Relaxed surfaces of Y5WTaO12 (P-1)

Miller indices refer to the conventional cell with roughly a = 6.8 Å, b = 11.6 Å, c = 7.5 Å, alpha = 90.0°, beta = 106.2°, gamma = 115.4°. A slab's termination, or an adsorbate's site, needn't be the most stable one. Unless it was free, the lattice is the bulk crystal's, which may come from another functional.

A (01-1) slab (48 O, 4 Ta, 4 W and 20 Y atoms), relaxed in r2SCAN:
76
Lattice="6.771 0 0 0.2952 11.8785 0 0 0 27.2939" pbc="T T F"
O 1.616 2.808 7.652
O 5.668 1.95 8.091
O 2.51 11.83 8.1
Ta 0.676 1.127 8.288
O 5.697 6.024 8.252
O 2.501 7.895 8.309
O 6.66 11.241 8.479
Y 5.05 4.002 8.859
Y 1.027 6.37 8.921
Y 4.642 7.942 8.937
Y 4.366 0.133 9.052
Y 1.632 9.847 9.052
O 2.904 4.833 9.272
W 1.84 3.033 9.569
O 6.854 8.2 9.736
O 3.859 9.975 9.732
O 3.515 2.223 9.797
O 0.307 4.152 9.82
O 0.814 1.417 10.221
O 4.17 6.987 10.778
O 4.735 4.243 11.198
O 1.504 6.19 11.199
O 4.768 0.203 11.288
W 3.181 5.318 11.325
O 1.405 10.261 11.269
O 2.141 3.579 11.678
Y 0.635 8.221 11.966
Y 3.566 10.446 11.972
Y 0.174 0.337 12.065
Y 3.857 2.095 12.176
Y 6.852 4.338 12.229
O 5.353 9.026 12.506
O 2.358 0.499 12.834
Ta 4.29 7.195 12.766
O 6.022 2.332 12.862
O 6.067 6.377 12.886
O 2.723 8.351 12.876
O 3.303 5.519 13.315
O 6.638 11.228 13.979
O 3.623 2.537 14.432
O 0.447 8.396 14.418
O 3.874 10.371 14.408
O 0.517 4.37 14.459
Ta 5.651 9.552 14.528
O 4.588 7.722 14.788
Y 2.793 0.531 15.065
Y 5.788 2.774 15.118
Y 2.701 4.532 15.229
Y 6.375 6.301 15.322
Y 2.535 8.527 15.328
O 0.733 1.29 15.616
O 4.878 4.666 16.006
O 1.764 6.486 16.025
W 6.76 11.43 15.969
O 4.911 0.626 16.096
O 1.666 10.558 16.095
O 5.771 9.76 16.516
O 2.06 3.452 17.073
O 2.567 0.717 17.474
O 6.131 2.646 17.497
O 6.082 6.772 17.562
O 3.087 8.548 17.558
W 1.035 1.836 17.725
O 6.742 0.036 18.022
Y 5.28 4.736 18.242
Y 1.538 6.901 18.242
Y 4.596 0.867 18.435
Y 5.299 8.805 18.357
Y 2.143 10.377 18.373
O 3.281 5.506 18.815
Ta 2.198 3.742 19.006
O 0.669 8.852 18.984
O 4.244 10.723 19.042
O 3.978 2.919 19.203
O 0.66 4.917 19.194
O 1.259 2.061 19.642

A (01-1) slab (48 O, 4 Ta, 4 W and 20 Y atoms), relaxed in r2SCAN:
76
Lattice="6.771 0 0 0.2952 11.8785 0 0 0 27.3661" pbc="T T F"
O 4.156 6.965 7.643
O 4.641 4.172 8.003
O 1.498 6.103 8.016
W 3.201 5.33 8.268
O 1.362 10.228 8.329
O 4.656 0.202 8.383
O 2.098 3.563 8.583
Y 0.764 8.181 8.946
Y 0.025 0.244 8.979
Y 3.469 10.545 9.012
Y 3.788 2.159 9.087
Y 0.131 4.33 9.095
O 5.385 9.032 9.354
Ta 4.345 7.202 9.578
O 6.025 2.343 9.717
O 2.232 0.544 9.771
O 6.111 6.384 9.795
O 2.759 8.335 9.836
O 3.329 5.516 10.2
O 6.615 11.226 10.855
O 3.633 2.541 11.309
O 0.52 4.37 11.322
O 0.481 8.411 11.279
O 3.885 10.4 11.274
Ta 5.657 9.53 11.404
O 4.622 7.748 11.703
Y 2.817 0.546 11.965
Y 5.794 2.773 11.969
Y 2.698 4.539 12.108
Y 6.378 6.288 12.185
Y 2.552 8.52 12.239
O 0.77 1.331 12.515
W 6.772 11.413 12.832
O 4.952 0.651 12.948
O 4.883 4.66 12.871
O 1.762 6.487 12.912
O 1.687 10.595 12.947
O 5.76 9.779 13.405
O 2.085 3.464 13.961
O 2.598 0.713 14.418
O 6.158 2.648 14.419
W 1.073 1.829 14.535
O 6.083 6.756 14.454
O 2.962 8.582 14.495
O 0.009 0.034 14.851
Y 5.293 4.723 15.127
Y 1.467 6.954 15.181
Y 5.147 8.704 15.258
Y 4.733 0.818 15.401
Y 2.051 10.469 15.397
O 3.223 5.495 15.663
Ta 2.188 3.712 15.963
O 0.554 8.873 16.044
O 3.96 2.842 16.092
O 0.593 4.832 16.087
O 4.212 10.702 16.057
O 1.23 2.017 16.511
O 4.516 7.727 17.166
O 5.086 4.907 17.53
O 5.318 0.82 17.595
O 1.734 6.859 17.572
O 1.82 10.9 17.649
Ta 3.5 6.04 17.788
O 2.461 4.211 18.013
Y 0.943 8.913 18.271
Y 4.057 11.083 18.279
Y 0.754 1.12 18.387
Y 4.376 2.698 18.354
Y 0.311 5.061 18.42
O 5.747 9.679 18.783
O 2.894 1.163 18.983
O 6.483 3.014 19.037
W 4.644 7.913 19.098
O 6.347 7.139 19.35
O 3.204 9.07 19.363
O 3.689 6.278 19.723

A (001) slab (48 O, 4 Ta, 4 W and 20 Y atoms), relaxed in r2SCAN with the first 32 atoms held:
76
Lattice="6.771 0 0 -1.8006 10.4818 0 0 0 28.4721" pbc="T T F"
Y 3.865 4.582 11.713
Y -0.389 9.818 11.689
O 4.764 2.541 12.135
O -0.749 5.185 12.132
O 0.513 7.767 12.156
O 1.761 10.41 12.158
Y 0.176 3.101 12.678
Y 2.699 8.373 12.687
O 1.114 1.064 13.208
O 2.362 3.707 13.21
O 3.624 6.289 13.234
O 4.882 8.933 13.231
Y 3.264 1.656 13.677
Y -0.991 6.893 13.653
O -0.432 3.444 14.795
O 2.077 8.611 14.805
O 5.064 0.815 14.944
O 0.777 6.042 14.931
Y 2.826 5.065 14.963
Y -1.445 10.327 14.997
O 2.426 0.514 15.644
O 3.585 3.038 15.658
O 4.949 5.765 15.677
O -0.61 8.241 15.663
Ta 5.358 2.458 16.256
W -0.3 4.806 16.255
W 1.078 7.66 16.255
Ta 2.192 10.008 16.254
O 1.389 4.225 16.847
O 2.601 6.701 16.834
O 0.153 1.471 16.867
O 3.965 9.428 16.853
O 1.715 2.455 7.735
O 2.993 4.999 7.773
O 4.236 7.562 7.761
O -1.326 10.263 7.871
Y 4.913 4.096 8.254
Y 0.614 9.34 8.29
O 5.628 2.107 8.615
O 0.204 4.812 8.595
O 1.402 7.276 8.565
O 2.638 10.014 8.588
Ta 0.611 1.479 9.032
W 1.769 3.939 9.032
W 3.05 6.629 9.032
Ta 4.219 9.067 9.03
O 2.221 0.487 9.788
O 3.467 3.266 9.766
O 4.663 5.701 9.773
O -0.733 8.455 9.79
O 6.368 0.183 10.392
Y 4.298 1.172 10.366
Y -0.006 6.42 10.413
O 0.872 2.838 10.495
O 2.064 5.454 10.461
O 3.367 7.993 10.504
Y 2.226 2.142 17.467
Y 4.72 7.401 17.522
O 4.278 1.174 17.56
O -0.008 6.428 17.582
O 5.419 3.878 17.682
O 1.156 9.052 17.69
Y 6.035 0.349 18.896
Y 1.702 5.611 18.958
O 1.491 0.919 19.342
O 2.68 3.522 19.326
O 3.944 6.18 19.337
O 5.204 8.738 19.353
Y 4.906 4.081 19.744
Y 0.648 9.331 19.752
O 5.851 2.144 20.182
O 0.222 4.599 20.231
O 2.745 9.829 20.201
O 1.566 7.387 20.253
Y 1.08 2.688 20.626
Y 3.58 7.94 20.654

A (02-1) slab (72 O, 6 Ta, 6 W and 30 Y atoms), relaxed in r2SCAN:
114
Lattice="6.771 0 0 2.3911 16.6251 0 0 0 27.6399" pbc="T T F"
O 3.282 2.078 6.666
O 7.996 10.08 6.975
O 4.986 11.364 7.622
Y 2.75 11.605 7.718
Y 4.977 3.233 7.833
O 1.373 0.164 7.905
W 2.038 1.816 7.938
O 5.616 8.555 7.935
O 5.684 5.232 7.961
Ta 6.432 10.191 7.955
O 3.433 13.599 8
O 7.445 12.16 8.488
O 7.075 2.844 8.556
O 2.863 3.737 8.552
Y 5.603 13.633 8.621
Y 1.02 5.233 8.727
O 7.097 15.236 8.686
O 2.522 6.878 8.77
Y 4.726 6.853 9.182
Y 2.519 15.234 9.174
O 2.634 10.794 9.836
O 6.732 10.007 9.912
O 4.693 2.448 9.97
Y 3.804 0.094 10.052
O 2.103 1.723 10.133
Y 1.693 8.328 10.146
O 6.894 6.671 10.184
O 4.696 14.984 10.157
Ta 7.792 11.825 10.476
W 3.149 3.429 10.55
O 4.173 5.164 10.627
O 5.932 12.485 10.664
O 1.967 13.556 10.67
O 6.007 0.103 10.768
O 1.457 4.265 10.781
O 3.846 8.395 10.849
Y 6.82 2.211 10.873
Y 4.658 10.428 11.061
Y 5.198 14.163 12.14
Y 7.394 5.847 12.242
O 5.998 16.27 12.326
O 6.057 3.791 12.353
O 1.415 8.022 12.353
O 7.886 11.161 12.379
O 3.786 12.118 12.389
O 3.31 2.847 12.47
Ta 4.289 4.618 12.543
W 2.093 12.938 12.571
O 0.502 1.338 13.022
O 5.344 6.4 13.009
O 3.164 14.7 12.993
Y 8.181 16.254 12.982
O 2.723 5.65 13.11
Y 3.564 7.891 13.12
O 5.085 9.703 13.069
O 7.33 13.887 13.098
Y 2.644 1.172 13.775
Y 7.297 9.543 13.865
Y 6.376 2.824 14.52
O 7.218 5.065 14.53
O 5.002 13.453 14.542
O 4.856 1.011 14.571
O 4.596 4.315 14.631
O 2.668 9.377 14.618
O 2.397 12.639 14.647
Y 4.151 11.085 14.658
Ta 5.651 6.097 15.097
W 3.468 14.401 15.069
O 6.631 7.867 15.17
O 1.755 2.693 15.286
O 3.884 6.923 15.287
O 6.334 11.07 15.313
O 8.546 15.221 15.251
O 4.446 16.179 15.261
Y 2.547 4.868 15.398
Y 7.134 13.177 15.5
Y 5.283 0.286 16.579
O 6.095 2.319 16.791
Y 3.121 8.503 16.767
O 1.712 6.45 16.859
O 3.934 10.611 16.872
O 5.767 5.55 17.012
O 3.594 13.783 16.969
O 6.4 14.854 16.976
W 6.792 7.285 17.09
Ta 4.54 15.514 17.164
Y 1.477 2.386 17.493
O 3.047 4.044 17.456
O 7.838 8.991 17.507
O 7.636 12.356 17.483
Y 6.137 10.62 17.588
O 3.209 0.707 17.728
O 5.248 8.266 17.67
O 2.927 16.545 17.804
Y 5.215 3.862 18.458
Y 3.042 12.106 18.466
O 0.648 3.837 18.87
Y 2.15 5.481 18.913
O 5.235 12.104 18.954
Y 6.729 13.706 19.019
O 7.078 6.978 19.088
O 2.866 7.87 19.084
O 4.887 15.18 19.152
O 2.128 13.74 19.64
Ta 3.509 0.523 19.685
O 4.325 2.159 19.705
O 4.257 5.482 19.679
W 7.902 8.899 19.702
O 1.797 10.551 19.735
Y 4.964 7.482 19.807
Y 2.811 15.734 19.921
O 7.346 15.975 20.018
O 1.945 0.634 20.665
O 6.659 8.637 20.973

A (-121) slab (72 O, 6 Ta, 6 W and 30 Y atoms), relaxed in r2SCAN:
114
Lattice="8.596 0 0 3.4519 13.093 0 0 0 27.6099" pbc="T T F"
O 4.701 9.462 6.58
O 2.468 2.766 7.089
O 4.568 5.391 7.619
Y 5.395 7.518 7.69
Y 3.534 0.884 7.834
O 1.698 5.511 7.902
W 4.69 10.676 7.906
O 3.242 11.709 7.901
O 8.773 12.805 7.949
Ta 3.059 4.292 7.967
O 7.118 6.327 7.982
O 4.694 2.787 8.486
O 6.349 9.387 8.521
Y 6.599 4.215 8.606
O 6.108 12.063 8.57
O 7.757 2.329 8.7
O 9.459 8.93 8.722
Y 8.247 10.767 8.715
Y 7.145 0.209 9.144
Y 8.922 6.812 9.181
O 2.827 1.41 9.919
O 2.827 4.107 9.919
O 4.692 7.793 9.871
Y 2.537 9.405 10.049
Y 0.773 2.772 10.102
O 8.164 4.711 10.131
O 4.573 10.572 10.093
O 9.845 11.303 10.174
Ta 4.315 2.597 10.485
W 5.948 9.13 10.508
O 5.694 1.186 10.626
O 5.44 4.206 10.629
O 7.424 7.753 10.652
O 0.243 0.664 10.773
O 2.038 7.289 10.805
O 7.172 10.575 10.787
Y 5.537 12.471 10.853
Y 3.789 5.954 11.057
Y 7.205 4.487 12.147
Y 8.964 10.98 12.201
O 9.085 3.115 12.311
O 10.823 9.716 12.329
O 7.342 12.887 12.334
O 3.689 2.666 12.415
O 5.566 6.282 12.387
O 5.304 9.126 12.405
W 5.104 1.219 12.548
Ta 6.822 7.789 12.543
Y 8.486 1.035 13.024
O 6.454 2.436 13.046
O 2.891 5.709 13.044
O 8.268 6.296 12.966
Y 10.174 7.649 13.042
O 4.667 12.265 13.019
O 9.999 12.834 13.005
O 8.187 9.057 13.132
Y 2.198 3.624 13.828
Y 3.937 10.223 13.782
O 6.543 4.791 14.477
O 4.732 1.014 14.605
O 1.467 1.583 14.591
Y 4.557 6.199 14.568
O 6.463 7.552 14.644
O 3.244 8.138 14.566
O 8.276 11.412 14.564
Y 6.244 12.812 14.586
Ta 7.909 6.058 15.067
W 9.626 12.628 15.062
O 9.426 4.722 15.204
O 9.165 7.566 15.223
O 11.042 11.181 15.195
O 7.388 0.961 15.276
O 3.908 4.131 15.281
O 5.645 10.732 15.299
Y 5.767 2.867 15.408
Y 7.526 9.361 15.462
Y 2.346 7.894 16.553
O 2.439 0.091 16.837
Y 0.598 1.377 16.757
O 7.558 3.272 16.823
O 4.097 6.558 16.805
O 7.307 6.095 16.958
O 9.291 9.641 16.981
O 9.037 12.662 16.984
W 8.782 4.717 17.102
Ta 10.416 11.251 17.125
O 4.885 2.544 17.435
O 1.562 3.276 17.517
O 6.566 9.137 17.479
Y 5.362 11.076 17.508
Y 3.598 4.443 17.561
O 10.039 6.055 17.739
O 3.308 9.741 17.691
O 3.308 12.437 17.691
Y 5.808 7.036 18.429
Y 4.134 0.546 18.466
Y 6.484 3.08 18.895
O 5.272 4.918 18.887
O 6.973 11.519 18.91
O 8.623 1.784 19.04
Y 8.131 9.633 19.003
O 8.381 4.461 19.088
O 10.037 11.06 19.124
O 7.613 7.521 19.628
Ta 3.076 9.556 19.643
O 5.957 1.043 19.661
O 2.893 2.138 19.709
W 1.444 3.171 19.704
O 4.437 8.337 19.708
Y 11.196 12.964 19.776
Y 9.336 6.33 19.92
O 10.162 8.457 19.991
O 3.667 11.081 20.52
O 1.434 4.386 21.03
